Relaxed structures from a DFT study of these cases:
- MoOCl4 adsorbed on a full inhibitor layer of acetylacetone (enol) (bound by Hacac → C5H7O2* + ½ H2; 3.4 per nm²) on bare TiN(100)
- the reaction MoOCl4 → MoOCl3* + Cl* at a full inhibitor layer of acetylacetone (enol) (bound by Hacac → C5H7O2* + ½ H2; 3.4 per nm²) on bare TiN(100)
- the reaction [C5H7O2]* + MoOCl4 → Cl* + [C5H7O2]MoOCl3* at a full inhibitor layer of acetylacetone (enol) (bound by Hacac → C5H7O2* + ½ H2; 3.4 per nm²) on bare TiN(100)
- MoOCl4 adsorbed on a full inhibitor layer of acetylacetone (enol) (bound by Hacac → C5H7O2* + ½ H2; 3.4 per nm²), less one molecule per cell, on bare TiN(100)
- the reaction MoOCl4 → MoOCl3* + Cl* at a full inhibitor layer of acetylacetone (enol) (bound by Hacac → C5H7O2* + ½ H2; 3.4 per nm²), less one molecule per cell, on bare TiN(100)

They can include metastable forms and reference structures, such as a clean host or a free molecule. Learned potentials proposed many of the starting structures, and made any amorphous part.

A slab (C30Cl4H42MoN80O13Ti80), relaxed in r2SCAN+rVV10 with the first 80 atoms held:
250
Lattice="13.3585 0 0 0 13.3585 0 0 0 27.5" pbc="T T F"
N 0 0 6
N 6.679 0 6
Ti 4.676 0.668 6
Ti 11.355 0.668 6
N 2.672 1.336 6
N 9.351 1.336 6
Ti 0.668 2.004 6
Ti 7.347 2.004 6
N 5.343 2.672 6
N 12.023 2.672 6
Ti 3.34 3.34 6
Ti 10.019 3.34 6
N 1.336 4.008 6
N 8.015 4.008 6
Ti 6.011 4.676 6
Ti 12.691 4.676 6
N 4.008 5.343 6
N 10.687 5.343 6
Ti 2.004 6.011 6
Ti 8.683 6.011 6
N 0 6.679 6
N 6.679 6.679 6
Ti 4.676 7.347 6
Ti 11.355 7.347 6
N 2.672 8.015 6
N 9.351 8.015 6
Ti 0.668 8.683 6
Ti 7.347 8.683 6
N 5.343 9.351 6
N 12.023 9.351 6
Ti 3.34 10.019 6
Ti 10.019 10.019 6
N 1.336 10.687 6
N 8.015 10.687 6
Ti 6.011 11.355 6
Ti 12.691 11.355 6
N 4.008 12.023 6
N 10.687 12.023 6
Ti 2.004 12.691 6
Ti 8.683 12.691 6
Ti 0 0 8.112
Ti 6.679 0 8.112
N 4.676 0.668 8.112
N 11.355 0.668 8.112
Ti 2.672 1.336 8.112
Ti 9.351 1.336 8.112
N 0.668 2.004 8.112
N 7.347 2.004 8.112
Ti 5.343 2.672 8.112
Ti 12.023 2.672 8.112
N 3.34 3.34 8.112
N 10.019 3.34 8.112
Ti 1.336 4.008 8.112
Ti 8.015 4.008 8.112
N 6.011 4.676 8.112
N 12.691 4.676 8.112
Ti 4.008 5.343 8.112
Ti 10.687 5.343 8.112
N 2.004 6.011 8.112
N 8.683 6.011 8.112
Ti 0 6.679 8.112
Ti 6.679 6.679 8.112
N 4.676 7.347 8.112
N 11.355 7.347 8.112
Ti 2.672 8.015 8.112
Ti 9.351 8.015 8.112
N 0.668 8.683 8.112
N 7.347 8.683 8.112
Ti 5.343 9.351 8.112
Ti 12.023 9.351 8.112
N 3.34 10.019 8.112
N 10.019 10.019 8.112
Ti 1.336 10.687 8.112
Ti 8.015 10.687 8.112
N 6.011 11.355 8.112
N 12.691 11.355 8.112
Ti 4.008 12.023 8.112
Ti 10.687 12.023 8.112
N 2.004 12.691 8.112
N 8.683 12.691 8.112
N 0.013 0.003 10.231
N 6.677 0.003 10.232
Ti 4.639 0.674 10.224
Ti 11.314 0.657 10.2
N 9.352 1.336 10.242
Ti 0.71 2.015 10.239
Ti 7.387 2.005 10.225
N 5.348 2.675 10.24
N 12.032 2.674 10.222
Ti 9.998 3.328 10.241
Ti 6.039 4.694 10.224
Ti 12.704 4.692 10.234
N 4.003 5.337 10.24
Ti 1.977 6.004 10.233
Ti 8.679 6.024 10.239
Ti 4.671 7.349 10.225
Ti 0.684 8.665 10.23
Ti 7.374 8.656 10.219
N 5.342 9.349 10.234
Ti 3.303 10.026 10.218
Ti 9.995 10.043 10.222
Ti 6.016 11.348 10.214
Ti 12.689 11.354 10.233
N 4.016 12.016 10.248
Ti 2.034 12.683 10.225
Ti 8.722 12.705 10.222
N 2.675 1.333 10.284
Ti 3.315 3.328 10.252
N 1.333 4.007 10.285
N 8.017 4.015 10.252
N 10.683 5.336 10.283
N 6.677 6.684 10.265
N 13.344 6.684 10.268
Ti 11.336 7.338 10.258
N 2.672 8.008 10.262
N 9.359 8.021 10.278
N 12.019 9.348 10.251
N 1.326 10.685 10.266
N 8.008 10.692 10.256
N 10.693 12.018 10.287
N 11.431 0.699 12.153
Ti 5.339 2.676 12.248
Ti 12.019 2.655 12.211
Ti 4.005 5.352 12.218
Ti 5.338 9.349 12.208
Ti 12.019 9.369 12.247
Ti 0.03 13.34 12.208
Ti 6.671 13.352 12.201
N 4.707 0.664 12.329
N 0.678 1.981 12.343
N 7.356 1.987 12.289
N 10.005 3.292 12.29
Ti 8.007 4.019 12.344
N 5.993 4.69 12.302
N 12.669 4.653 12.308
N 2.011 5.993 12.307
N 8.684 6.033 12.304
N 4.674 7.345 12.31
N 0.652 8.689 12.302
N 7.327 8.7 12.295
N 3.345 9.997 12.282
N 10.022 10.056 12.256
N 6.014 11.354 12.298
N 12.694 11.376 12.317
N 2.002 12.687 12.314
N 8.661 12.72 12.269
N 3.348 3.348 12.379
Ti 10.674 5.334 12.387
Ti 13.356 6.673 12.417
N 11.337 7.353 12.363
Ti 2.662 8.016 12.426
Ti 1.337 10.669 12.442
Ti 8.003 10.71 12.402
Ti 4.002 12.008 12.38
Ti 2.707 1.321 12.474
Ti 1.324 3.989 12.491
Ti 6.674 6.702 12.539
Ti 9.348 8.039 12.478
Ti 10.691 12.004 12.569
Ti 9.3 1.336 12.762
O 10.315 0.011 14.138
H 6.289 2.152 14.223
H 11.136 2.456 14.201
O 0.026 6.645 14.33
O 8.091 10.893 14.305
O 4.056 11.854 14.309
H 12.872 1.902 14.384
H 4.858 3.319 14.361
O 7.77 4.298 14.43
O 6.617 6.758 14.382
O 2.664 7.987 14.359
O 9.276 8.293 14.391
O 1.397 10.617 14.402
O 2.949 1.21 14.527
O 1.09 3.95 14.514
O 11.154 10.944 14.502
O 8.871 2 14.551
C 11.839 1.809 14.731
C 11.404 0.389 14.756
C 5.779 2.917 14.815
Cl 10.522 4.788 14.867
C 6.722 3.999 15.22
C 4.593 12.165 15.421
C 13.089 6.428 15.545
H 5.92 10.504 15.48
C 8.383 10.905 15.545
C 11.721 11.477 15.497
C 12.119 12.834 15.488
C 3.615 1.108 15.608
C 6.206 6.399 15.59
C 2.568 8.137 15.617
C 9.098 8.514 15.638
C 1.797 10.533 15.607
H 11.794 2.211 15.737
H 5.475 2.391 15.705
C 0.56 4.077 15.67
H 11.853 8.14 15.657
H 1.703 12.651 15.813
H 7.502 12.833 15.845
Mo 8.656 3.165 15.928
C 4.467 0.058 15.999
C 6.168 5.106 15.997
H 3.585 6.296 16.009
H 5.062 8.154 16.001
H 9.216 12.767 16.141
H 0.915 2.007 16.186
H 3.116 3.108 16.242
C 13.323 5.226 16.191
C 2.242 9.356 16.224
C 8.753 9.743 16.211
C 5.265 11.053 16.158
H 12.816 13.208 16.223
H 10.122 6.762 16.298
C 12.542 7.587 16.295
C 8.287 12.204 16.265
H 8.412 6.688 16.378
H 1.916 6.348 16.549
C 2.833 6.937 16.47
C 9.253 7.361 16.545
C 5.845 7.552 16.467
H 0.025 8.247 16.52
H 4.493 10.351 16.484
C 1.735 11.774 16.455
C 0.567 2.927 16.646
H 6.711 8.207 16.579
C 3.456 2.167 16.669
H 12.886 10.145 16.69
C 11.938 10.68 16.742
H 11.146 9.943 16.844
H 4.966 0.198 16.948
H 5.767 4.878 16.977
H 5.824 11.398 17.024
H 12.928 2.792 17.068
H 0.848 11.764 17.089
H 2.595 11.833 17.118
H 4.387 2.308 17.219
H 12.948 5.147 17.204
H 12.06 7.303 17.228
Cl 7.171 1.841 17.265
Cl 10.243 1.952 17.339
H 2.373 9.406 17.299
H 8.794 9.792 17.291
H 8.125 12.076 17.334
H 2.725 1.813 17.396
H 1.209 3.184 17.488
H 3.14 7.213 17.477
H 5.522 7.223 17.453
H 9.255 7.641 17.597
H 11.955 11.334 17.615
Cl 8.741 4.679 17.749

A slab (C30Cl4H42MoN80O13Ti80, net moment 1.8 μB), relaxed in r2SCAN+rVV10 with the first 80 atoms held:
250
Lattice="13.3585 0 0 0 13.3585 0 0 0 27.5" pbc="T T F"
N 0 0 6
N 6.679 0 6
Ti 4.676 0.668 6
Ti 11.355 0.668 6
N 2.672 1.336 6
N 9.351 1.336 6
Ti 0.668 2.004 6
Ti 7.347 2.004 6
N 5.343 2.672 6
N 12.023 2.672 6
Ti 3.34 3.34 6
Ti 10.019 3.34 6
N 1.336 4.008 6
N 8.015 4.008 6
Ti 6.011 4.676 6
Ti 12.691 4.676 6
N 4.008 5.343 6
N 10.687 5.343 6
Ti 2.004 6.011 6
Ti 8.683 6.011 6
N 0 6.679 6
N 6.679 6.679 6
Ti 4.676 7.347 6
Ti 11.355 7.347 6
N 2.672 8.015 6
N 9.351 8.015 6
Ti 0.668 8.683 6
Ti 7.347 8.683 6
N 5.343 9.351 6
N 12.023 9.351 6
Ti 3.34 10.019 6
Ti 10.019 10.019 6
N 1.336 10.687 6
N 8.015 10.687 6
Ti 6.011 11.355 6
Ti 12.691 11.355 6
N 4.008 12.023 6
N 10.687 12.023 6
Ti 2.004 12.691 6
Ti 8.683 12.691 6
Ti 0 0 8.112
Ti 6.679 0 8.112
N 4.676 0.668 8.112
N 11.355 0.668 8.112
Ti 2.672 1.336 8.112
Ti 9.351 1.336 8.112
N 0.668 2.004 8.112
N 7.347 2.004 8.112
Ti 5.343 2.672 8.112
Ti 12.023 2.672 8.112
N 3.34 3.34 8.112
N 10.019 3.34 8.112
Ti 1.336 4.008 8.112
Ti 8.015 4.008 8.112
N 6.011 4.676 8.112
N 12.691 4.676 8.112
Ti 4.008 5.343 8.112
Ti 10.687 5.343 8.112
N 2.004 6.011 8.112
N 8.683 6.011 8.112
Ti 0 6.679 8.112
Ti 6.679 6.679 8.112
N 4.676 7.347 8.112
N 11.355 7.347 8.112
Ti 2.672 8.015 8.112
Ti 9.351 8.015 8.112
N 0.668 8.683 8.112
N 7.347 8.683 8.112
Ti 5.343 9.351 8.112
Ti 12.023 9.351 8.112
N 3.34 10.019 8.112
N 10.019 10.019 8.112
Ti 1.336 10.687 8.112
Ti 8.015 10.687 8.112
N 6.011 11.355 8.112
N 12.691 11.355 8.112
Ti 4.008 12.023 8.112
Ti 10.687 12.023 8.112
N 2.004 12.691 8.112
N 8.683 12.691 8.112
N 0.014 0.003 10.232
N 6.677 0.003 10.229
Ti 4.638 0.676 10.225
Ti 11.308 0.659 10.208
N 9.352 1.336 10.207
Ti 0.711 2.015 10.238
Ti 7.392 2.003 10.22
N 5.348 2.676 10.246
N 12.03 2.674 10.226
Ti 3.313 3.328 10.249
Ti 9.995 3.326 10.244
Ti 6.04 4.693 10.223
Ti 12.7 4.692 10.236
N 4.004 5.337 10.241
Ti 1.976 6.003 10.235
Ti 8.682 6.023 10.236
Ti 4.672 7.349 10.223
Ti 0.683 8.664 10.232
Ti 7.374 8.655 10.218
N 5.343 9.349 10.234
Ti 3.304 10.026 10.218
Ti 9.994 10.042 10.222
Ti 6.018 11.347 10.214
Ti 12.691 11.353 10.231
N 4.017 12.016 10.249
Ti 2.036 12.684 10.224
Ti 8.725 12.712 10.233
N 2.675 1.333 10.284
N 1.332 4.007 10.285
N 8.015 4.015 10.259
N 10.682 5.335 10.288
N 6.678 6.684 10.261
N 13.344 6.683 10.27
Ti 11.337 7.337 10.258
N 2.672 8.008 10.262
N 9.36 8.021 10.279
N 12.019 9.348 10.254
N 1.327 10.685 10.266
N 8.009 10.694 10.257
N 10.694 12.018 10.291
N 11.447 0.697 12.153
Ti 12.016 2.647 12.216
Ti 4.007 5.35 12.221
Ti 5.338 9.35 12.207
Ti 0.033 13.347 12.208
Ti 6.667 13.347 12.195
N 4.707 0.666 12.329
N 0.675 1.98 12.345
N 7.353 1.99 12.27
Ti 5.334 2.675 12.261
N 9.998 3.285 12.288
N 12.668 4.65 12.305
N 5.991 4.689 12.298
N 2.011 5.992 12.306
N 8.689 6.033 12.298
N 4.672 7.345 12.306
N 0.653 8.687 12.304
N 7.328 8.7 12.29
Ti 12.021 9.366 12.253
N 3.347 9.996 12.283
N 10.023 10.057 12.258
N 6.017 11.354 12.302
N 12.697 11.376 12.314
N 2.006 12.686 12.313
N 8.649 12.72 12.271
N 3.344 3.348 12.375
Ti 7.995 4.029 12.376
Ti 10.673 5.339 12.409
Ti 13.356 6.67 12.422
N 11.339 7.353 12.365
Ti 2.662 8.014 12.428
Ti 1.338 10.671 12.443
Ti 8 10.714 12.414
Ti 4 12.008 12.385
Ti 2.709 1.32 12.483
Ti 1.326 3.985 12.496
Ti 6.679 6.71 12.547
Ti 9.35 8.039 12.483
Ti 10.706 11.991 12.559
Ti 9.267 1.373 12.906
O 10.357 13.277 14.132
H 6.346 2.157 14.21
H 11.143 2.395 14.214
O 0.03 6.627 14.334
O 8.102 10.871 14.308
O 4.053 11.862 14.309
H 4.852 3.242 14.37
O 7.752 4.259 14.404
O 6.62 6.769 14.364
O 2.661 7.985 14.355
O 9.278 8.276 14.394
O 1.403 10.617 14.402
O 2.948 1.214 14.528
O 8.905 1.934 14.533
H 12.873 1.868 14.496
O 1.102 3.938 14.503
O 11.219 10.866 14.514
C 11.425 0.318 14.771
C 11.824 1.749 14.774
C 5.795 2.88 14.819
Cl 10.519 4.824 14.839
C 6.703 3.99 15.23
C 4.592 12.173 15.422
C 13.084 6.394 15.545
H 5.929 10.518 15.47
C 8.404 10.89 15.548
C 11.763 11.409 15.514
C 12.142 12.774 15.513
C 3.617 1.116 15.61
C 6.172 6.409 15.567
C 2.563 8.128 15.614
C 9.11 8.497 15.643
C 1.803 10.527 15.608
H 5.525 2.307 15.692
C 0.565 4.047 15.66
H 11.87 8.12 15.671
H 11.688 2.137 15.785
H 1.703 12.645 15.827
H 7.536 12.827 15.84
C 4.46 0.061 16.005
Mo 8.627 3.253 16.003
C 6.113 5.114 15.951
H 3.591 6.296 16.007
H 5.055 8.183 15.982
H 9.246 12.75 16.139
H 0.952 1.982 16.168
H 3.137 3.125 16.233
C 13.314 5.186 16.182
C 2.24 9.347 16.223
C 8.777 9.732 16.214
C 5.275 11.063 16.152
H 10.113 6.729 16.297
C 12.54 7.544 16.309
C 8.314 12.191 16.262
H 12.82 13.158 16.26
H 8.406 6.692 16.429
C 5.827 7.564 16.445
H 1.911 6.324 16.514
C 2.822 6.924 16.46
H 4.51 10.356 16.483
C 1.746 11.763 16.461
C 0.583 2.894 16.627
C 9.266 7.352 16.557
H 0.029 8.185 16.565
H 6.702 8.205 16.57
C 3.479 2.186 16.662
H 12.923 10.086 16.724
C 11.976 10.623 16.769
H 4.968 0.205 16.948
H 5.698 4.892 16.928
H 11.182 9.889 16.875
H 12.943 2.745 17.04
H 5.837 11.411 17.014
H 0.869 11.743 17.108
H 2.615 11.821 17.115
H 4.421 2.327 17.193
H 12.93 5.097 17.19
H 12.038 7.245 17.227
Cl 7.207 1.774 17.261
H 2.37 9.394 17.298
H 8.827 9.785 17.294
H 8.149 12.068 17.331
H 2.761 1.843 17.408
Cl 10.318 2.196 17.448
H 5.496 7.233 17.427
H 1.215 3.16 17.475
H 3.107 7.193 17.475
H 9.298 7.645 17.604
H 11.991 11.282 17.637
Cl 8.484 4.748 17.864

A slab (C25Cl4H35MoN80O11Ti80), relaxed in r2SCAN+rVV10 with the first 80 atoms held:
236
Lattice="13.3585 0 0 0 13.3585 0 0 0 25" pbc="T T F"
N 0 0 6
N 6.679 0 6
Ti 4.676 0.668 6
Ti 11.355 0.668 6
N 2.672 1.336 6
N 9.351 1.336 6
Ti 0.668 2.004 6
Ti 7.347 2.004 6
N 5.343 2.672 6
N 12.023 2.672 6
Ti 3.34 3.34 6
Ti 10.019 3.34 6
N 1.336 4.008 6
N 8.015 4.008 6
Ti 6.011 4.676 6
Ti 12.691 4.676 6
N 4.008 5.343 6
N 10.687 5.343 6
Ti 2.004 6.011 6
Ti 8.683 6.011 6
N 0 6.679 6
N 6.679 6.679 6
Ti 4.676 7.347 6
Ti 11.355 7.347 6
N 2.672 8.015 6
N 9.351 8.015 6
Ti 0.668 8.683 6
Ti 7.347 8.683 6
N 5.343 9.351 6
N 12.023 9.351 6
Ti 3.34 10.019 6
Ti 10.019 10.019 6
N 1.336 10.687 6
N 8.015 10.687 6
Ti 6.011 11.355 6
Ti 12.691 11.355 6
N 4.008 12.023 6
N 10.687 12.023 6
Ti 2.004 12.691 6
Ti 8.683 12.691 6
Ti 0 0 8.112
Ti 6.679 0 8.112
N 4.676 0.668 8.112
N 11.355 0.668 8.112
Ti 2.672 1.336 8.112
Ti 9.351 1.336 8.112
N 0.668 2.004 8.112
N 7.347 2.004 8.112
Ti 5.343 2.672 8.112
Ti 12.023 2.672 8.112
N 3.34 3.34 8.112
N 10.019 3.34 8.112
Ti 1.336 4.008 8.112
Ti 8.015 4.008 8.112
N 6.011 4.676 8.112
N 12.691 4.676 8.112
Ti 4.008 5.343 8.112
Ti 10.687 5.343 8.112
N 2.004 6.011 8.112
N 8.683 6.011 8.112
Ti 0 6.679 8.112
Ti 6.679 6.679 8.112
N 4.676 7.347 8.112
N 11.355 7.347 8.112
Ti 2.672 8.015 8.112
Ti 9.351 8.015 8.112
N 0.668 8.683 8.112
N 7.347 8.683 8.112
Ti 5.343 9.351 8.112
Ti 12.023 9.351 8.112
N 3.34 10.019 8.112
N 10.019 10.019 8.112
Ti 1.336 10.687 8.112
Ti 8.015 10.687 8.112
N 6.011 11.355 8.112
N 12.691 11.355 8.112
Ti 4.008 12.023 8.112
Ti 10.687 12.023 8.112
N 2.004 12.691 8.112
N 8.683 12.691 8.112
N 0.004 0.003 10.232
Ti 4.644 0.657 10.215
Ti 11.323 0.657 10.209
Ti 0.705 2.008 10.219
Ti 7.385 2.001 10.218
N 5.345 2.672 10.235
N 12.026 2.674 10.23
Ti 3.307 3.341 10.221
Ti 9.993 3.335 10.215
Ti 6.042 4.691 10.214
Ti 12.724 4.692 10.214
N 4.005 5.346 10.244
N 10.686 5.343 10.24
Ti 1.981 6.03 10.241
Ti 8.66 6.015 10.22
Ti 11.355 7.352 10.233
N 9.351 8.016 10.246
Ti 0.696 8.667 10.233
Ti 7.35 8.665 10.247
N 12.024 9.351 10.237
Ti 3.329 10.021 10.248
Ti 9.996 10.036 10.221
Ti 6 11.336 10.24
Ti 12.696 11.347 10.219
Ti 2.037 12.683 10.22
Ti 8.71 12.687 10.222
N 6.679 13.356 10.243
N 2.676 1.335 10.261
N 9.356 1.333 10.261
N 1.335 4.017 10.26
N 8.015 4.005 10.254
N 6.668 6.681 10.275
N 13.351 6.688 10.266
Ti 4.664 7.365 10.255
N 2.676 8.017 10.288
N 5.342 9.347 10.272
N 1.335 10.687 10.258
N 8.006 10.687 10.254
N 4.016 12.013 10.268
N 10.695 12.018 10.256
Ti 0.004 0.002 12.203
Ti 6.68 0 12.22
Ti 5.339 2.677 12.199
Ti 12.02 2.678 12.196
Ti 3.993 5.357 12.223
Ti 10.679 5.354 12.219
Ti 12.018 9.349 12.222
N 4.705 0.679 12.315
N 11.395 0.675 12.299
N 0.656 1.997 12.322
N 7.335 1.979 12.31
N 10.043 3.349 12.327
N 3.355 3.358 12.34
N 5.989 4.646 12.296
N 12.661 4.67 12.3
N 2.008 6.014 12.337
N 8.694 6 12.309
N 11.336 7.351 12.33
Ti 9.336 8.029 12.324
N 0.64 8.691 12.314
N 7.343 8.677 12.338
Ti 5.359 9.324 12.317
N 3.345 10.014 12.321
N 10.027 10.022 12.304
Ti 8.025 10.709 12.338
N 6.012 11.354 12.32
N 12.694 11.358 12.301
N 1.997 12.708 12.284
N 8.689 12.706 12.283
Ti 2.679 1.338 12.422
Ti 9.383 1.313 12.43
Ti 1.337 3.999 12.395
Ti 8.043 3.973 12.386
Ti 6.691 6.634 12.435
Ti 13.342 6.664 12.417
N 4.664 7.336 12.369
Ti 1.337 10.709 12.404
Ti 4.018 12.027 12.433
Ti 10.716 12.016 12.42
Ti 2.633 8.038 12.491
O 1.297 10.838 14.324
O 2.796 1.335 14.374
O 9.62 1.254 14.387
O 7.934 3.822 14.351
O 1.06 4.075 14.367
O 6.637 6.331 14.391
O 13.127 6.668 14.436
O 10.807 11.998 14.363
O 3.993 12.071 14.385
O 2.391 8.16 14.464
H 12.287 1.984 14.824
Cl 9.288 8.132 14.813
Cl 7.916 11.265 14.765
H 5.824 1.72 14.937
O 5.892 9.032 15.022
H 7.546 1.399 15.14
H 0.649 1.712 15.122
C 0.073 3.783 15.125
H 4.247 7.012 15.091
C 6.999 3.496 15.153
C 5.947 5.743 15.283
C 13.157 2.327 15.404
C 12.588 6.119 15.445
C 6.734 2.042 15.458
C 9.979 1.183 15.609
C 3.242 1.328 15.572
C 1.833 8.242 15.609
C 1.084 10.635 15.558
C 10.731 12.157 15.621
C 3.958 12.29 15.63
H 3.274 3.457 15.688
C 6.14 4.425 15.716
C 12.607 4.736 15.713
H 9.962 3.313 15.805
Mo 7.356 9.188 15.833
H 1.961 6.125 15.94
C 4.77 6.443 15.857
H 13.218 12.357 15.857
H 4.016 10.198 16.03
H 11.731 10.308 16.006
C 10.44 0.022 16.233
C 3.763 0.206 16.2
H 11.972 8.037 16.173
C 1.239 9.389 16.159
C 3.105 2.607 16.35
H 4.106 5.722 16.323
H 12.887 2.162 16.448
C 9.851 2.434 16.436
H 10.801 6.735 16.441
C 11.864 6.987 16.432
C 0.678 11.835 16.358
H 1.519 12.534 16.393
H 6.523 1.897 16.519
H 5.447 4.061 16.46
H 11.945 4.397 16.499
C 1.889 7.045 16.516
H 10.056 10.381 16.545
C 10.984 10.952 16.471
H 5.106 7.149 16.62
C 4.157 11.138 16.556
H 2.086 2.704 16.734
H 8.859 2.486 16.891
H 5.179 11.166 16.946
H 10.577 2.445 17.249
H 3.788 2.635 17.198
H 1.014 7.015 17.161
H 2.758 7.131 17.17
H 0.935 9.308 17.195
H 10.556 0.067 17.309
H 3.957 0.286 17.263
H 12.234 6.809 17.444
Cl 7.604 7.396 17.377
H 3.487 11.205 17.414
H 0.386 11.582 17.375
H 11.283 11.216 17.484
Cl 7.37 10.532 17.768

A slab (C25Cl4H35MoN80O11Ti80), relaxed in r2SCAN+rVV10 with the first 80 atoms held:
236
Lattice="13.3585 0 0 0 13.3585 0 0 0 25" pbc="T T F"
N 0 0 6
N 6.679 0 6
Ti 4.676 0.668 6
Ti 11.355 0.668 6
N 2.672 1.336 6
N 9.351 1.336 6
Ti 0.668 2.004 6
Ti 7.347 2.004 6
N 5.343 2.672 6
N 12.023 2.672 6
Ti 3.34 3.34 6
Ti 10.019 3.34 6
N 1.336 4.008 6
N 8.015 4.008 6
Ti 6.011 4.676 6
Ti 12.691 4.676 6
N 4.008 5.343 6
N 10.687 5.343 6
Ti 2.004 6.011 6
Ti 8.683 6.011 6
N 0 6.679 6
N 6.679 6.679 6
Ti 4.676 7.347 6
Ti 11.355 7.347 6
N 2.672 8.015 6
N 9.351 8.015 6
Ti 0.668 8.683 6
Ti 7.347 8.683 6
N 5.343 9.351 6
N 12.023 9.351 6
Ti 3.34 10.019 6
Ti 10.019 10.019 6
N 1.336 10.687 6
N 8.015 10.687 6
Ti 6.011 11.355 6
Ti 12.691 11.355 6
N 4.008 12.023 6
N 10.687 12.023 6
Ti 2.004 12.691 6
Ti 8.683 12.691 6
Ti 0 0 8.112
Ti 6.679 0 8.112
N 4.676 0.668 8.112
N 11.355 0.668 8.112
Ti 2.672 1.336 8.112
Ti 9.351 1.336 8.112
N 0.668 2.004 8.112
N 7.347 2.004 8.112
Ti 5.343 2.672 8.112
Ti 12.023 2.672 8.112
N 3.34 3.34 8.112
N 10.019 3.34 8.112
Ti 1.336 4.008 8.112
Ti 8.015 4.008 8.112
N 6.011 4.676 8.112
N 12.691 4.676 8.112
Ti 4.008 5.343 8.112
Ti 10.687 5.343 8.112
N 2.004 6.011 8.112
N 8.683 6.011 8.112
Ti 0 6.679 8.112
Ti 6.679 6.679 8.112
N 4.676 7.347 8.112
N 11.355 7.347 8.112
Ti 2.672 8.015 8.112
Ti 9.351 8.015 8.112
N 0.668 8.683 8.112
N 7.347 8.683 8.112
Ti 5.343 9.351 8.112
Ti 12.023 9.351 8.112
N 3.34 10.019 8.112
N 10.019 10.019 8.112
Ti 1.336 10.687 8.112
Ti 8.015 10.687 8.112
N 6.011 11.355 8.112
N 12.691 11.355 8.112
Ti 4.008 12.023 8.112
Ti 10.687 12.023 8.112
N 2.004 12.691 8.112
N 8.683 12.691 8.112
N 0.004 0.003 10.232
Ti 4.643 0.656 10.215
Ti 11.321 0.657 10.208
Ti 0.706 2.009 10.219
Ti 7.386 2.001 10.219
N 5.345 2.672 10.234
N 12.026 2.673 10.229
Ti 3.306 3.34 10.221
Ti 9.993 3.335 10.215
Ti 6.043 4.692 10.213
Ti 12.724 4.692 10.213
N 4.005 5.346 10.244
N 10.686 5.343 10.24
Ti 1.98 6.031 10.24
Ti 8.66 6.015 10.22
Ti 11.356 7.351 10.233
N 9.351 8.016 10.246
Ti 0.696 8.667 10.233
Ti 7.351 8.664 10.247
N 12.024 9.35 10.237
Ti 3.327 10.021 10.248
Ti 9.997 10.037 10.221
Ti 5.999 11.337 10.24
Ti 12.696 11.347 10.219
Ti 2.039 12.682 10.22
Ti 8.711 12.688 10.223
N 6.679 13.356 10.243
N 2.676 1.335 10.261
N 9.356 1.333 10.261
N 1.335 4.017 10.26
N 8.015 4.005 10.254
N 6.668 6.681 10.275
N 13.351 6.687 10.266
Ti 4.664 7.365 10.254
N 2.675 8.017 10.288
N 5.342 9.347 10.273
N 1.335 10.687 10.258
N 8.006 10.687 10.253
N 4.015 12.013 10.267
N 10.696 12.017 10.256
Ti 0.004 0.003 12.202
Ti 6.679 0.002 12.219
Ti 5.339 2.678 12.198
Ti 12.02 2.679 12.195
Ti 3.992 5.356 12.221
Ti 10.679 5.354 12.219
Ti 12.018 9.348 12.222
N 4.706 0.679 12.315
N 11.395 0.675 12.3
N 0.656 1.997 12.322
N 7.335 1.979 12.312
N 10.043 3.349 12.327
N 3.355 3.358 12.339
N 5.989 4.646 12.295
N 12.661 4.669 12.298
N 2.008 6.014 12.338
N 8.694 6 12.311
N 11.336 7.351 12.331
Ti 9.337 8.028 12.324
N 0.639 8.691 12.314
N 7.343 8.677 12.336
Ti 5.359 9.325 12.317
N 3.345 10.014 12.322
N 10.027 10.022 12.303
Ti 8.026 10.71 12.337
N 6.012 11.354 12.319
N 12.694 11.358 12.303
N 1.997 12.708 12.285
N 8.689 12.707 12.283
Ti 2.68 1.337 12.421
Ti 9.383 1.312 12.43
Ti 1.338 3.998 12.393
Ti 8.044 3.974 12.383
Ti 6.689 6.634 12.437
Ti 13.341 6.663 12.416
N 4.663 7.336 12.368
Ti 1.336 10.71 12.403
Ti 4.018 12.026 12.433
Ti 10.719 12.016 12.42
Ti 2.633 8.037 12.488
O 1.299 10.834 14.326
O 2.801 1.334 14.373
O 9.619 1.256 14.386
O 7.93 3.826 14.35
O 1.062 4.068 14.366
O 6.626 6.335 14.393
O 13.123 6.662 14.436
O 10.808 11.997 14.365
O 3.994 12.072 14.382
O 2.391 8.153 14.463
H 12.288 1.969 14.828
Cl 9.29 8.144 14.81
Cl 7.916 11.27 14.762
H 5.819 1.723 14.947
O 5.891 9.04 15.009
H 7.544 1.403 15.133
H 0.654 1.703 15.113
C 0.072 3.773 15.118
H 4.198 6.95 15.091
C 6.995 3.499 15.151
C 5.942 5.747 15.288
C 13.161 2.315 15.4
C 12.581 6.107 15.44
C 6.734 2.045 15.459
C 9.976 1.185 15.609
C 3.241 1.324 15.573
C 1.824 8.23 15.603
C 1.075 10.623 15.557
C 10.725 12.157 15.623
C 3.95 12.283 15.629
H 3.29 3.452 15.693
C 6.132 4.427 15.713
C 12.598 4.723 15.699
H 9.934 3.315 15.804
Mo 7.352 9.193 15.828
H 1.971 6.113 15.934
C 4.771 6.451 15.872
H 13.197 12.335 15.868
H 3.972 10.191 16.02
H 11.675 10.278 15.998
C 10.437 0.024 16.233
C 3.751 0.197 16.202
H 11.989 8.021 16.197
C 1.224 9.374 16.152
H 12.9 2.152 16.447
C 9.845 2.434 16.437
C 3.105 2.603 16.352
H 4.15 5.746 16.415
H 10.787 6.74 16.41
C 11.856 6.968 16.431
C 0.668 11.82 16.36
H 1.503 12.526 16.384
H 6.533 1.9 16.522
H 5.442 4.06 16.458
H 11.932 4.38 16.481
C 1.879 7.032 16.51
C 10.966 10.953 16.479
C 4.139 11.125 16.547
H 5.112 7.222 16.565
H 10.021 10.418 16.596
H 2.083 2.709 16.723
H 8.86 2.472 16.909
H 5.168 11.131 16.919
H 0.995 6.991 17.14
H 10.584 2.455 17.238
H 3.778 2.623 17.208
H 2.737 7.128 17.178
H 0.913 9.29 17.186
H 10.551 0.069 17.309
H 3.942 0.273 17.266
H 12.198 6.76 17.447
Cl 7.606 7.399 17.369
H 3.486 11.201 17.417
H 0.389 11.565 17.38
H 11.31 11.222 17.476
Cl 7.352 10.537 17.765
